Relaxed point defects in K2Pd3Se4 (Fmmm)

Each is one defect in a periodic cell, named by the atoms that it adds and removes. Nearby atoms may have rearranged, and its site needn't be the most stable one. Unless it was free, the lattice is the bulk crystal's, which may come from another functional.

One Se vacancy (K16Pd24Se31), relaxed in r2SCAN:
71
Lattice="-6.365 10.9906 0 -6.365 -10.9906 0 19.0951 0 13.355" pbc="T T T"
Pd -3.214 -5.503 0.055
Pd -7.978 -2.727 0.058
Pd -4.752 -2.727 0.058
Pd -1.564 -2.625 0.085
Pd -6.365 0.038 0.053
Pd -8.019 2.764 0.05
Pd -4.711 2.764 0.05
Pd -3.151 5.487 0.055
Pd -4.801 8.366 0.085
Se -3.429 -7.428 1.629
Se -2.936 3.563 1.629
Se -3.148 -3.652 1.706
Se -6.365 -1.808 1.688
Se 0 -1.485 1.682
Se -6.365 1.887 1.692
Se -3.217 7.339 1.706
K -6.365 -5.538 1.975
K -9.55 0.049 1.988
K -3.18 0.049 1.988
K -6.365 5.544 1.993
K 3.191 -5.555 4.659
K 6.365 -0.004 4.685
K 3.174 5.435 4.659
K 0 -0.051 4.766
Se 0 -7.314 5.032
Se 0 -3.641 5.021
Se -3.203 -1.841 5.043
Se 3.203 -1.841 5.043
Se -3.203 1.796 5.041
Se 3.203 1.796 5.041
Se 0 3.588 5.011
Se 0 7.278 5.026
Pd 0 -5.477 6.673
Pd 1.599 -2.751 6.686
Pd 4.78 -2.791 6.686
Pd 3.205 -0.021 6.703
Pd 9.525 -0.021 6.703
Pd -1.598 2.706 6.685
Pd 1.598 2.706 6.685
Pd 4.781 2.747 6.69
Pd 7.949 2.747 6.69
Pd 0 5.435 6.664
Pd 1.585 8.2 6.686
Pd 4.766 8.24 6.686
Se 6.365 -7.369 8.332
Se 6.365 -3.742 8.331
Se 3.197 1.819 8.349
Se 9.533 1.819 8.349
Se 6.365 3.699 8.33
Se 6.365 7.332 8.339
Se 3.199 -1.859 8.35
Se 9.531 -1.859 8.35
K 6.365 -0.073 8.618
K 3.188 -5.502 8.661
K 0 -0.013 8.706
K 3.177 5.488 8.661
K 12.73 -5.401 11.39
K 9.57 0.013 11.384
K 15.89 0.013 11.384
K 12.73 5.504 11.397
Se 6.365 1.839 11.487
Se 9.514 -7.263 11.701
Se 6.365 -1.768 11.745
Se 9.581 3.727 11.701
Se 9.476 -3.642 11.801
Se 12.73 -1.809 11.763
Se 12.73 1.894 11.786
Se 9.619 7.349 11.801
Pd 11.262 -8.258 13.141
Pd 7.833 2.733 13.141
Pd 6.365 0.206 13.221
